Relaxed structures from a DFT study of the fcc Ir(111) / Rh2Si-terminated MnP-type RhSi(101) junction

They can include metastable forms and reference structures, such as a clean host or a free molecule. Learned potentials proposed many of the starting structures, and made any amorphous part.

The stack (Ir60Rh36Si36), relaxed in r2SCAN under constraints:
132
Lattice="8.304 0 0 0 9.3438 0 0 0 36" pbc="T T F"
Ir 0 1.507 6.5
Ir 2.768 1.507 6.5
Ir 5.536 1.507 6.5
Ir 1.384 3.843 6.5
Ir 4.152 3.843 6.5
Ir 6.92 3.843 6.5
Ir 0 6.179 6.5
Ir 2.768 6.179 6.5
Ir 5.536 6.179 6.5
Ir 1.384 8.515 6.5
Ir 4.152 8.515 6.5
Ir 6.92 8.515 6.5
Ir 1.384 0.738 8.714
Ir 4.152 0.738 8.714
Ir 6.92 0.738 8.714
Ir 0 3.074 8.714
Ir 2.768 3.074 8.714
Ir 5.536 3.074 8.714
Ir 1.384 5.41 8.714
Ir 4.152 5.41 8.714
Ir 6.92 5.41 8.714
Ir 0 7.746 8.714
Ir 2.768 7.746 8.714
Ir 5.536 7.746 8.714
Ir 1.385 2.307 10.901
Ir 4.149 2.312 10.904
Ir 6.907 2.307 10.899
Ir 2.764 4.641 10.912
Ir 5.534 4.647 10.916
Ir 8.301 4.648 10.914
Ir 1.395 6.981 10.912
Ir 4.145 6.977 10.911
Ir 6.919 6.981 10.898
Ir 2.765 9.325 10.912
Ir 5.524 9.317 10.905
Ir 8.301 9.312 10.892
Ir 5.524 1.536 13.117
Ir 0.008 1.557 13.082
Ir 2.771 1.553 13.143
Ir 1.378 3.874 13.127
Ir 4.178 3.872 13.133
Ir 6.916 3.856 13.119
Ir 2.771 6.193 13.125
Ir 5.528 6.21 13.108
Ir 8.293 6.219 13.112
Ir 1.384 8.543 13.12
Ir 6.902 8.533 13.097
Ir 4.12 8.559 13.123
Ir 6.968 0.732 15.233
Ir 0.004 3.104 15.32
Ir 1.359 5.442 15.31
Ir 5.553 7.789 15.322
Ir 8.263 7.767 15.303
Ir 4.158 0.741 15.389
Ir 1.381 0.769 15.371
Ir 2.757 3.134 15.383
Ir 4.165 5.419 15.375
Ir 6.895 5.455 15.403
Ir 2.79 7.758 15.367
Ir 5.559 3.078 15.465
Si 5.849 1.318 17.164
Si 6.729 6.982 17.23
Si 6.789 4.054 17.276
Si 2.164 8.917 17.343
Si 2.12 2.041 17.384
Si 2.834 5.547 17.351
Rh 8.21 0.871 17.646
Rh 0.963 4.053 17.676
Rh 0.925 6.961 17.66
Rh 4.256 7.385 17.715
Rh 4.16 3.627 17.772
Rh 3.937 0.824 18.243
Si 8.159 2.549 19.216
Si 8.205 5.503 19.249
Si 8.156 8.526 19.193
Si 4.44 5.538 19.409
Rh 6.304 4.072 19.716
Rh 6.336 6.99 19.7
Rh 6.334 0.872 19.791
Si 4.575 2.482 19.843
Si 4.595 8.553 19.808
Rh 2.14 2.411 19.92
Rh 2.166 5.538 19.905
Rh 2.129 8.637 19.897
Rh 4.06 0.834 21.538
Rh 4.062 4.077 21.533
Rh 4.068 7 21.531
Rh 8.146 2.451 21.568
Rh 8.128 5.527 21.586
Rh 8.144 8.603 21.558
Si 1.658 0.849 21.725
Si 1.678 4.002 21.749
Si 1.677 7.059 21.748
Si 6.388 0.854 22.261
Si 6.36 3.975 22.274
Si 6.365 7.081 22.269
Si 4.495 2.412 23.319
Si 4.495 5.527 23.319
Si 4.495 8.641 23.319
Si 0.896 2.412 23.802
Si 0.896 5.527 23.802
Si 0.896 8.641 23.802
Rh 2.699 0.855 24.036
Rh 2.699 3.969 24.036
Rh 2.699 7.084 24.036
Rh 6.823 2.412 24.057
Rh 6.823 5.527 24.057
Rh 6.823 8.641 24.057
Rh 0.453 0.855 25.735
Rh 0.453 3.969 25.735
Rh 0.453 7.084 25.735
Rh 4.577 2.412 25.756
Rh 4.577 5.527 25.756
Rh 4.577 8.641 25.756
Si 6.38 0.855 25.99
Si 6.38 3.969 25.99
Si 6.38 7.084 25.99
Si 2.781 0.855 26.473
Si 2.781 3.969 26.473
Si 2.781 7.084 26.473
Si 0.909 2.412 27.52
Si 0.909 5.527 27.52
Si 0.909 8.641 27.52
Si 5.614 2.412 28.004
Si 5.614 5.527 28.004
Si 5.614 8.641 28.004
Rh 7.417 0.855 28.238
Rh 7.417 3.969 28.238
Rh 7.417 7.084 28.238
Rh 3.237 2.412 28.259
Rh 3.237 5.527 28.259
Rh 3.237 8.641 28.259

The stack (Ir60Rh36Si36), relaxed in r2SCAN under constraints:
132
Lattice="8.304 0 0 0 9.3438 0 0 0 36" pbc="T T F"
Ir 0 1.507 6.5
Ir 2.768 1.507 6.5
Ir 5.536 1.507 6.5
Ir 1.384 3.843 6.5
Ir 4.152 3.843 6.5
Ir 6.92 3.843 6.5
Ir 0 6.179 6.5
Ir 2.768 6.179 6.5
Ir 5.536 6.179 6.5
Ir 1.384 8.515 6.5
Ir 4.152 8.515 6.5
Ir 6.92 8.515 6.5
Ir 1.384 0.738 8.714
Ir 4.152 0.738 8.714
Ir 6.92 0.738 8.714
Ir 0 3.074 8.714
Ir 2.768 3.074 8.714
Ir 5.536 3.074 8.714
Ir 1.384 5.41 8.714
Ir 4.152 5.41 8.714
Ir 6.92 5.41 8.714
Ir 0 7.746 8.714
Ir 2.768 7.746 8.714
Ir 5.536 7.746 8.714
Ir 1.384 2.316 10.908
Ir 4.167 2.31 10.914
Ir 6.918 2.309 10.916
Ir 2.765 4.637 10.898
Ir 8.295 4.64 10.906
Ir 5.536 4.651 10.92
Ir 1.374 6.972 10.896
Ir 4.156 6.978 10.894
Ir 6.919 6.98 10.895
Ir 0.001 9.318 10.907
Ir 2.769 9.32 10.906
Ir 5.532 9.311 10.905
Ir 2.758 1.546 13.116
Ir 5.544 1.521 13.127
Ir 8.303 1.54 13.116
Ir 1.375 3.867 13.125
Ir 4.161 3.866 13.132
Ir 6.907 3.88 13.145
Ir 2.795 6.229 13.074
Ir 5.532 6.223 13.134
Ir 8.296 6.207 13.111
Ir 1.39 8.534 13.096
Ir 4.153 8.547 13.129
Ir 6.929 8.563 13.105
Ir 1.4 5.47 15.236
Ir 4.122 0.74 15.329
Ir 2.764 3.096 15.316
Ir 2.744 7.765 15.321
Ir 8.276 7.754 15.297
Ir 1.356 0.778 15.387
Ir 6.916 0.754 15.388
Ir 5.546 3.078 15.361
Ir 6.935 5.441 15.388
Ir 4.152 5.454 15.374
Ir 5.54 7.789 15.397
Ir 0.033 3.132 15.463
Si 0.321 4.857 17.191
Si 1.161 8.562 17.163
Si 1.264 2.169 17.284
Si 4.966 4.205 17.339
Si 5.547 0.592 17.365
Si 4.862 6.7 17.393
Rh 2.677 5.141 17.619
Rh 3.796 2.208 17.658
Rh 7.05 8.154 17.723
Rh 6.924 2.545 17.759
Rh 3.492 8.639 17.81
Rh 6.718 5.418 18.244
Si 2.692 6.855 19.174
Si 2.702 0.886 19.302
Si 2.63 3.596 19.276
Si 7.251 0.638 19.394
Rh 0.921 8.551 19.641
Rh 0.754 2.147 19.759
Si 7.326 3.738 19.815
Rh 0.823 5.325 19.802
Si 7.44 7.019 19.817
Rh 4.974 0.691 19.918
Rh 4.917 3.857 19.924
Rh 4.97 6.987 19.915
Rh 6.87 5.393 21.546
Rh 6.91 8.591 21.52
Rh 2.634 0.717 21.611
Rh 6.86 2.176 21.556
Rh 2.642 3.787 21.598
Rh 2.657 6.963 21.554
Si 4.472 5.394 21.735
Si 4.488 2.251 21.761
Si 4.493 8.525 21.762
Si 0.85 2.26 22.297
Si 0.888 5.384 22.274
Si 0.889 8.491 22.274
Si 7.304 0.708 23.33
Si 7.304 3.823 23.33
Si 7.304 6.938 23.33
Si 3.705 0.708 23.813
Si 3.705 3.823 23.813
Si 3.705 6.938 23.813
Rh 5.507 2.266 24.047
Rh 5.507 5.38 24.047
Rh 5.507 8.495 24.047
Rh 1.328 0.708 24.068
Rh 1.328 3.823 24.068
Rh 1.328 6.938 24.068
Rh 3.262 2.266 25.746
Rh 3.262 5.38 25.746
Rh 3.262 8.495 25.746
Rh 7.386 0.708 25.766
Rh 7.386 3.823 25.766
Rh 7.386 6.938 25.766
Si 0.885 2.266 26
Si 0.885 5.38 26
Si 0.885 8.495 26
Si 5.59 2.266 26.484
Si 5.59 5.38 26.484
Si 5.59 8.495 26.484
Si 3.718 0.708 27.531
Si 3.718 3.823 27.531
Si 3.718 6.938 27.531
Si 0.119 0.708 28.014
Si 0.119 3.823 28.014
Si 0.119 6.938 28.014
Rh 1.922 2.266 28.248
Rh 1.922 5.38 28.248
Rh 1.922 8.495 28.248
Rh 6.046 0.708 28.269
Rh 6.046 3.823 28.269
Rh 6.046 6.938 28.269

The stack (Ir60Rh36Si36), relaxed in r2SCAN under constraints:
132
Lattice="8.304 0 0 0 9.3438 0 0 0 36" pbc="T T F"
Ir 0 1.507 6.5
Ir 2.768 1.507 6.5
Ir 5.536 1.507 6.5
Ir 1.384 3.843 6.5
Ir 4.152 3.843 6.5
Ir 6.92 3.843 6.5
Ir 0 6.179 6.5
Ir 2.768 6.179 6.5
Ir 5.536 6.179 6.5
Ir 1.384 8.515 6.5
Ir 4.152 8.515 6.5
Ir 6.92 8.515 6.5
Ir 1.384 0.738 8.714
Ir 4.152 0.738 8.714
Ir 6.92 0.738 8.714
Ir 0 3.074 8.714
Ir 2.768 3.074 8.714
Ir 5.536 3.074 8.714
Ir 1.384 5.41 8.714
Ir 4.152 5.41 8.714
Ir 6.92 5.41 8.714
Ir 0 7.746 8.714
Ir 2.768 7.746 8.714
Ir 5.536 7.746 8.714
Ir 1.374 2.317 10.912
Ir 4.161 2.306 10.902
Ir 6.92 2.316 10.9
Ir 2.774 4.641 10.915
Ir 5.53 4.632 10.919
Ir 8.297 4.647 10.918
Ir 1.39 6.981 10.897
Ir 4.155 6.98 10.902
Ir 6.91 6.979 10.913
Ir 2.763 9.32 10.892
Ir 5.546 9.33 10.91
Ir 8.299 9.321 10.901
Ir 8.28 1.544 13.118
Ir 2.779 1.572 13.088
Ir 1.381 3.876 13.127
Ir 6.909 3.863 13.149
Ir 2.768 6.216 13.118
Ir 5.534 6.192 13.113
Ir 8.296 6.214 13.097
Ir 1.378 8.535 13.097
Ir 4.156 8.573 13.077
Ir 6.924 8.563 13.133
Ir 5.555 1.554 13.161
Ir 4.158 3.874 13.157
Ir 1.41 0.744 15.21
Ir 4.139 0.776 15.315
Ir 2.763 3.104 15.326
Ir 6.91 5.414 15.323
Ir 2.803 7.788 15.32
Ir 5.487 7.764 15.264
Ir 8.294 7.758 15.336
Ir 0.014 3.069 15.403
Ir 4.142 5.427 15.353
Ir 1.372 5.484 15.361
Ir 6.901 0.734 15.507
Ir 5.493 3.121 15.716
Si 0.416 1.337 17.216
Si 1.321 4.056 17.226
Si 6.595 8.036 17.273
Si 4.926 1.543 17.449
Si 5.655 5.08 17.354
Si 1.768 7.34 17.361
Rh 2.666 0.323 17.539
Rh 8.092 6.23 17.617
Rh 4.252 7.001 17.65
Rh 3.595 3.765 17.852
Rh 7.416 3.504 18.014
Rh 6.889 0.713 18.378
Si 3.023 1.964 19.247
Si 3.131 5.589 19.255
Si 3.112 8.327 19.355
Si 7.666 8.142 19.617
Si 7.71 5.289 19.735
Rh 1.33 3.795 19.833
Rh 1.114 0.498 19.882
Rh 5.345 5.132 19.881
Rh 5.289 2.159 20.043
Si 7.829 2.221 19.976
Rh 1.264 6.82 19.961
Rh 5.345 8.286 20.066
Rh 7.239 0.534 21.626
Rh 3.012 2.104 21.648
Rh 7.275 3.789 21.624
Rh 7.242 6.764 21.639
Rh 3.072 5.263 21.657
Rh 3.03 8.355 21.697
Si 4.864 0.558 21.819
Si 4.854 3.69 21.841
Si 4.878 6.788 21.851
Si 1.243 0.563 22.344
Si 1.306 3.697 22.354
Si 1.256 6.802 22.389
Si 7.688 2.132 23.412
Si 7.688 5.246 23.412
Si 7.688 8.361 23.412
Si 4.089 2.132 23.895
Si 4.089 5.246 23.895
Si 4.089 8.361 23.895
Rh 5.892 0.575 24.129
Rh 1.712 2.132 24.15
Rh 5.892 3.689 24.129
Rh 1.712 5.246 24.15
Rh 5.892 6.804 24.129
Rh 1.712 8.361 24.15
Rh 3.646 0.575 25.828
Rh 7.77 2.132 25.849
Rh 3.646 3.689 25.828
Rh 7.77 5.246 25.849
Rh 3.646 6.804 25.828
Rh 7.77 8.361 25.849
Si 1.269 0.575 26.083
Si 1.269 3.689 26.083
Si 1.269 6.804 26.083
Si 5.974 0.575 26.566
Si 5.974 3.689 26.566
Si 5.974 6.804 26.566
Si 4.103 2.132 27.613
Si 4.103 5.246 27.613
Si 4.103 8.361 27.613
Si 0.504 2.132 28.096
Si 0.504 5.246 28.096
Si 0.504 8.361 28.096
Rh 2.306 0.575 28.33
Rh 2.306 3.689 28.33
Rh 2.306 6.804 28.33
Rh 6.43 2.132 28.351
Rh 6.43 5.246 28.351
Rh 6.43 8.361 28.351

The stack (Ir59Rh36Si36), relaxed in r2SCAN under constraints:
131
Lattice="8.304 0 0 0 9.3438 0 0 0 36" pbc="T T F"
Ir 0 1.507 6.5
Ir 2.768 1.507 6.5
Ir 5.536 1.507 6.5
Ir 1.384 3.843 6.5
Ir 4.152 3.843 6.5
Ir 6.92 3.843 6.5
Ir 0 6.179 6.5
Ir 2.768 6.179 6.5
Ir 5.536 6.179 6.5
Ir 1.384 8.515 6.5
Ir 4.152 8.515 6.5
Ir 6.92 8.515 6.5
Ir 1.384 0.738 8.714
Ir 4.152 0.738 8.714
Ir 6.92 0.738 8.714
Ir 0 3.074 8.714
Ir 2.768 3.074 8.714
Ir 5.536 3.074 8.714
Ir 1.384 5.41 8.714
Ir 4.152 5.41 8.714
Ir 6.92 5.41 8.714
Ir 0 7.746 8.714
Ir 2.768 7.746 8.714
Ir 5.536 7.746 8.714
Ir 1.376 2.304 10.91
Ir 4.15 2.306 10.922
Ir 6.919 2.305 10.91
Ir 0.01 4.643 10.914
Ir 2.773 4.638 10.909
Ir 5.538 4.65 10.905
Ir 1.38 6.996 10.91
Ir 4.146 6.973 10.898
Ir 6.918 6.975 10.894
Ir 2.774 9.317 10.897
Ir 5.526 9.31 10.902
Ir 8.286 9.316 10.895
Ir 0.001 1.528 13.137
Ir 2.782 1.529 13.138
Ir 5.545 1.503 13.126
Ir 1.396 3.854 13.123
Ir 4.158 3.881 13.121
Ir 6.902 3.879 13.113
Ir 2.76 6.215 13.108
Ir 5.537 6.228 13.132
Ir 8.298 6.21 13.12
Ir 4.173 8.524 13.112
Ir 6.885 8.533 13.129
Ir 1.369 8.576 13.105
Ir 4.207 0.658 15.34
Ir 6.915 0.725 15.329
Ir 8.264 3.097 15.316
Ir 1.415 5.396 15.339
Ir 6.922 5.481 15.287
Ir 0.03 7.791 15.29
Ir 2.697 7.763 15.253
Ir 1.371 0.824 15.408
Ir 2.81 3.097 15.39
Ir 5.512 3.159 15.373
Ir 4.231 5.605 15.387
Si 4.647 7.866 16.566
Si 5.361 1.647 17.15
Si 5.423 4.685 17.207
Si 1.437 3.017 17.341
Si 0.921 6.608 17.291
Rh 6.784 7.584 17.425
Si 0.735 9.046 17.378
Rh 8.012 4.64 17.601
Rh 2.952 1.24 17.68
Rh 2.871 4.953 17.677
Rh 7.695 1.709 17.772
Rh 2.766 7.825 18.033
Si 6.913 9.23 19.075
Si 6.923 3.339 19.23
Si 6.858 6.115 19.161
Si 3.202 3.081 19.339
Rh 5.155 1.636 19.592
Si 3.373 0.058 19.717
Rh 4.997 4.62 19.666
Si 3.266 6.213 19.686
Rh 0.927 0.053 19.803
Rh 0.909 3.117 19.833
Rh 0.878 6.266 19.824
Rh 5.075 7.76 19.767
Rh 2.854 1.667 21.429
Rh 6.923 0.038 21.467
Rh 6.886 3.144 21.53
Rh 2.81 4.614 21.462
Rh 6.902 6.211 21.504
Rh 2.809 7.805 21.476
Si 0.42 7.807 21.642
Si 0.44 1.599 21.673
Si 0.437 4.678 21.678
Si 5.143 1.57 22.19
Si 5.104 4.689 22.208
Si 5.142 7.807 22.189
Si 3.256 0.018 23.242
Si 3.256 3.133 23.242
Si 3.256 6.247 23.242
Si 7.961 0.018 23.726
Si 7.961 3.133 23.726
Si 7.961 6.247 23.726
Rh 5.584 0.018 23.981
Rh 1.459 1.575 23.96
Rh 5.584 3.133 23.981
Rh 1.459 4.69 23.96
Rh 5.584 6.247 23.981
Rh 1.459 7.805 23.96
Rh 3.338 0.018 25.679
Rh 7.518 1.575 25.658
Rh 3.338 3.133 25.679
Rh 7.518 4.69 25.658
Rh 3.338 6.247 25.679
Rh 7.518 7.805 25.658
Si 5.14 1.575 25.913
Si 5.14 4.69 25.913
Si 5.14 7.805 25.913
Si 1.541 1.575 26.397
Si 1.541 4.69 26.397
Si 1.541 7.805 26.397
Si 7.974 0.018 27.444
Si 7.974 3.133 27.444
Si 7.974 6.247 27.444
Si 4.375 0.018 27.927
Si 4.375 3.133 27.927
Si 4.375 6.247 27.927
Rh 1.998 0.018 28.182
Rh 6.178 1.575 28.161
Rh 1.998 3.133 28.182
Rh 6.178 4.69 28.161
Rh 1.998 6.247 28.182
Rh 6.178 7.805 28.161

The stack (Ir60Rh37Si37), relaxed in r2SCAN under constraints:
134
Lattice="8.304 0 0 0 9.3438 0 0 0 36" pbc="T T F"
Ir 0 1.507 6.5
Ir 2.768 1.507 6.5
Ir 5.536 1.507 6.5
Ir 1.384 3.843 6.5
Ir 4.152 3.843 6.5
Ir 6.92 3.843 6.5
Ir 0 6.179 6.5
Ir 2.768 6.179 6.5
Ir 5.536 6.179 6.5
Ir 1.384 8.515 6.5
Ir 4.152 8.515 6.5
Ir 6.92 8.515 6.5
Ir 1.384 0.738 8.714
Ir 4.152 0.738 8.714
Ir 6.92 0.738 8.714
Ir 0 3.074 8.714
Ir 2.768 3.074 8.714
Ir 5.536 3.074 8.714
Ir 1.384 5.41 8.714
Ir 4.152 5.41 8.714
Ir 6.92 5.41 8.714
Ir 0 7.746 8.714
Ir 2.768 7.746 8.714
Ir 5.536 7.746 8.714
Ir 1.382 2.308 10.925
Ir 4.153 2.312 10.922
Ir 6.917 2.311 10.918
Ir 2.77 4.635 10.901
Ir 5.543 4.632 10.91
Ir 8.296 4.631 10.915
Ir 1.374 6.978 10.9
Ir 4.146 6.979 10.903
Ir 6.925 6.975 10.895
Ir 2.769 9.319 10.904
Ir 5.532 9.326 10.903
Ir 8.302 9.326 10.904
Ir 2.775 1.527 13.139
Ir 8.293 1.541 13.137
Ir 1.379 3.863 13.132
Ir 4.158 3.866 13.126
Ir 0.008 6.196 13.104
Ir 2.749 6.19 13.083
Ir 5.54 6.197 13.068
Ir 1.374 8.565 13.089
Ir 4.168 8.567 13.092
Ir 6.914 8.553 13.081
Ir 5.538 1.55 13.154
Ir 6.926 3.857 13.185
Ir 2.794 7.748 15.249
Ir 1.38 5.435 15.299
Ir 4.147 5.49 15.266
Ir 6.952 5.457 15.33
Ir 5.572 7.75 15.328
Ir 8.244 7.753 15.294
Ir 1.367 0.797 15.384
Ir 4.176 0.762 15.429
Ir 6.912 0.758 15.421
Ir 2.771 3.108 15.373
Ir 5.528 3.122 15.49
Ir 8.278 3.138 15.554
Si 1.399 8.369 17.023
Si 3.831 4.256 17.24
Si 4.163 8.166 17.23
Si 2.819 1.584 17.279
Si 7.022 2.053 17.392
Si 6.708 8.651 17.39
Si 7.549 4.613 17.504
Rh 5.518 6.18 17.602
Rh 2.647 6.401 17.668
Rh 1.536 3.787 17.774
Rh 8.16 6.916 18.004
Rh 4.92 0.784 18.248
Rh 0.717 0.945 18.229
Rh 5.616 3.581 18.478
Si 1.215 5.519 19.497
Si 1.128 8.321 19.582
Si 1.219 2.603 19.736
Si 4.861 5.674 19.871
Si 4.729 8.576 20.077
Rh 7.113 8.712 20.096
Si 4.69 2.277 20.223
Rh 3.108 4.045 20.194
Rh 7.198 5.363 20.2
Rh 2.88 0.727 20.266
Rh 7.227 2.321 20.344
Rh 2.966 7.025 20.351
Rh 5.234 0.729 21.943
Rh 5.262 3.968 21.921
Rh 1.124 5.423 21.946
Rh 5.285 7.016 21.922
Rh 1.166 2.355 22.016
Rh 1.074 8.564 21.964
Si 7.612 0.772 22.128
Si 7.615 3.904 22.134
Si 7.618 6.993 22.067
Si 2.954 3.921 22.648
Si 2.905 0.772 22.675
Si 2.916 7.01 22.697
Si 4.8 2.342 23.71
Si 4.8 5.457 23.71
Si 4.8 8.571 23.71
Si 0.095 2.342 24.194
Si 0.095 5.457 24.194
Si 0.095 8.571 24.194
Rh 6.596 0.785 24.428
Rh 2.472 2.342 24.448
Rh 6.596 3.899 24.428
Rh 2.472 5.457 24.448
Rh 6.596 7.014 24.428
Rh 2.472 8.571 24.448
Rh 0.538 0.785 26.126
Rh 4.718 2.342 26.147
Rh 0.538 3.899 26.126
Rh 4.718 5.457 26.147
Rh 0.538 7.014 26.126
Rh 4.718 8.571 26.147
Si 2.915 0.785 26.381
Si 2.915 3.899 26.381
Si 2.915 7.014 26.381
Si 6.514 0.785 26.864
Si 6.514 3.899 26.864
Si 6.514 7.014 26.864
Si 0.082 2.342 27.911
Si 0.082 5.457 27.911
Si 0.082 8.571 27.911
Si 3.681 2.342 28.395
Si 3.681 5.457 28.395
Si 3.681 8.571 28.395
Rh 1.878 0.785 28.629
Rh 6.058 2.342 28.65
Rh 1.878 3.899 28.629
Rh 6.058 5.457 28.65
Rh 1.878 7.014 28.629
Rh 6.058 8.571 28.65

The stack (Ir60Rh35Si35), relaxed in r2SCAN under constraints:
130
Lattice="8.304 0 0 0 9.3438 0 0 0 36" pbc="T T F"
Ir 0 1.507 6.5
Ir 2.768 1.507 6.5
Ir 5.536 1.507 6.5
Ir 1.384 3.843 6.5
Ir 4.152 3.843 6.5
Ir 6.92 3.843 6.5
Ir 0 6.179 6.5
Ir 2.768 6.179 6.5
Ir 5.536 6.179 6.5
Ir 1.384 8.515 6.5
Ir 4.152 8.515 6.5
Ir 6.92 8.515 6.5
Ir 1.384 0.738 8.714
Ir 4.152 0.738 8.714
Ir 6.92 0.738 8.714
Ir 0 3.074 8.714
Ir 2.768 3.074 8.714
Ir 5.536 3.074 8.714
Ir 1.384 5.41 8.714
Ir 4.152 5.41 8.714
Ir 6.92 5.41 8.714
Ir 0 7.746 8.714
Ir 2.768 7.746 8.714
Ir 5.536 7.746 8.714
Ir 1.379 2.307 10.911
Ir 4.152 2.32 10.904
Ir 6.931 2.307 10.906
Ir 2.756 4.641 10.905
Ir 5.541 4.645 10.892
Ir 8.303 4.65 10.911
Ir 1.39 6.983 10.898
Ir 4.147 6.97 10.905
Ir 6.924 6.985 10.898
Ir 2.777 9.321 10.909
Ir 5.537 9.325 10.909
Ir 8.301 9.321 10.919
Ir 2.764 1.543 13.112
Ir 8.301 1.538 13.149
Ir 5.536 1.551 13.11
Ir 1.351 3.895 13.141
Ir 4.146 3.889 13.108
Ir 6.934 3.88 13.118
Ir 0.022 6.226 13.122
Ir 2.754 6.206 13.132
Ir 5.553 6.223 13.099
Ir 4.158 8.522 13.099
Ir 6.91 8.542 13.135
Ir 1.396 8.554 13.099
Ir 6.885 0.75 15.333
Ir 4.13 0.757 15.344
Ir 2.795 3.122 15.278
Ir 5.524 3.105 15.304
Ir 4.165 5.426 15.331
Ir 6.914 5.421 15.29
Ir 2.719 7.749 15.321
Ir 1.384 0.766 15.351
Ir 8.261 3.089 15.402
Ir 0.021 7.78 15.357
Ir 5.5 7.753 15.369
Ir 1.347 5.398 15.656
Si 4.012 8.573 17.147
Si 4.029 2.204 17.154
Si 0.04 1.087 17.303
Si 2.961 5.132 17.343
Si 8.119 6.301 17.278
Rh 5.668 5.672 17.571
Rh 6.847 8.529 17.601
Rh 6.35 2.367 17.73
Rh 1.692 2.831 17.66
Rh 1.499 8.417 17.667
Si 5.613 0.602 19.058
Si 5.695 4.047 19.13
Si 5.51 7.29 19.119
Si 1.866 0.918 19.268
Si 1.844 7.003 19.499
Rh 3.829 2.308 19.564
Rh 3.679 5.537 19.602
Rh 7.806 6.744 19.599
Rh 3.63 8.642 19.57
Si 1.986 3.915 19.672
Rh 7.876 0.831 19.757
Rh 7.924 3.817 19.885
Rh 5.539 0.75 21.426
Rh 1.521 2.21 21.383
Rh 5.532 3.881 21.443
Rh 1.458 5.524 21.385
Rh 5.562 7.019 21.431
Rh 1.453 8.578 21.372
Si 7.391 2.303 21.629
Si 7.376 5.414 21.613
Si 7.392 8.556 21.571
Si 3.792 2.321 22.13
Si 3.767 5.445 22.136
Si 3.757 8.557 22.123
Si 1.903 0.768 23.175
Si 1.903 3.883 23.175
Si 1.903 6.997 23.175
Si 6.608 0.768 23.658
Si 6.608 3.883 23.658
Si 6.608 6.997 23.658
Rh 4.231 0.768 23.913
Rh 0.107 2.325 23.892
Rh 4.231 3.883 23.913
Rh 0.107 5.44 23.892
Rh 4.231 6.997 23.913
Rh 0.107 8.554 23.892
Rh 1.986 0.768 25.611
Rh 6.165 2.325 25.591
Rh 1.986 3.883 25.611
Rh 6.165 5.44 25.591
Rh 1.986 6.997 25.611
Rh 6.165 8.554 25.591
Si 3.788 2.325 25.845
Si 3.788 5.44 25.845
Si 3.788 8.554 25.845
Si 0.189 2.325 26.329
Si 0.189 5.44 26.329
Si 0.189 8.554 26.329
Si 6.622 0.768 27.376
Si 6.622 3.883 27.376
Si 6.622 6.997 27.376
Si 3.023 0.768 27.859
Si 3.023 3.883 27.859
Si 3.023 6.997 27.859
Rh 0.646 0.768 28.114
Rh 4.825 2.325 28.093
Rh 0.646 3.883 28.114
Rh 4.825 5.44 28.093
Rh 0.646 6.997 28.114
Rh 4.825 8.554 28.093

One of the parted halves (Ir60), relaxed in r2SCAN with the first 24 atoms held:
60
Lattice="8.304 0 0 0 9.3438 0 0 0 36" pbc="T T F"
Ir 0 1.507 6.5
Ir 2.768 1.507 6.5
Ir 5.536 1.507 6.5
Ir 1.384 3.843 6.5
Ir 4.152 3.843 6.5
Ir 6.92 3.843 6.5
Ir 0 6.179 6.5
Ir 2.768 6.179 6.5
Ir 5.536 6.179 6.5
Ir 1.384 8.515 6.5
Ir 4.152 8.515 6.5
Ir 6.92 8.515 6.5
Ir 1.384 0.738 8.714
Ir 4.152 0.738 8.714
Ir 6.92 0.738 8.714
Ir 0 3.074 8.714
Ir 2.768 3.074 8.714
Ir 5.536 3.074 8.714
Ir 1.384 5.41 8.714
Ir 4.152 5.41 8.714
Ir 6.92 5.41 8.714
Ir 0 7.746 8.714
Ir 2.768 7.746 8.714
Ir 5.536 7.746 8.714
Ir 1.382 2.308 10.916
Ir 4.15 2.308 10.916
Ir 6.918 2.308 10.916
Ir 2.766 4.644 10.916
Ir 5.534 4.644 10.916
Ir 8.302 4.644 10.916
Ir 1.382 6.98 10.916
Ir 4.15 6.98 10.915
Ir 6.918 6.98 10.916
Ir 2.766 9.316 10.916
Ir 5.534 9.316 10.916
Ir 8.302 9.315 10.916
Ir 2.764 1.54 13.128
Ir 5.532 1.541 13.128
Ir 8.3 1.54 13.128
Ir 1.38 3.876 13.127
Ir 4.148 3.877 13.128
Ir 6.916 3.876 13.127
Ir 2.765 6.212 13.127
Ir 5.532 6.213 13.128
Ir 8.301 6.212 13.127
Ir 1.38 8.548 13.128
Ir 4.148 8.549 13.127
Ir 6.916 8.548 13.128
Ir 1.382 0.772 15.292
Ir 4.152 0.774 15.29
Ir 6.917 0.773 15.29
Ir -0.001 3.109 15.291
Ir 2.766 3.11 15.29
Ir 5.534 3.109 15.29
Ir 1.382 5.444 15.29
Ir 4.151 5.445 15.291
Ir 6.918 5.445 15.29
Ir 0 7.781 15.291
Ir 2.767 7.782 15.29
Ir 5.534 7.78 15.291
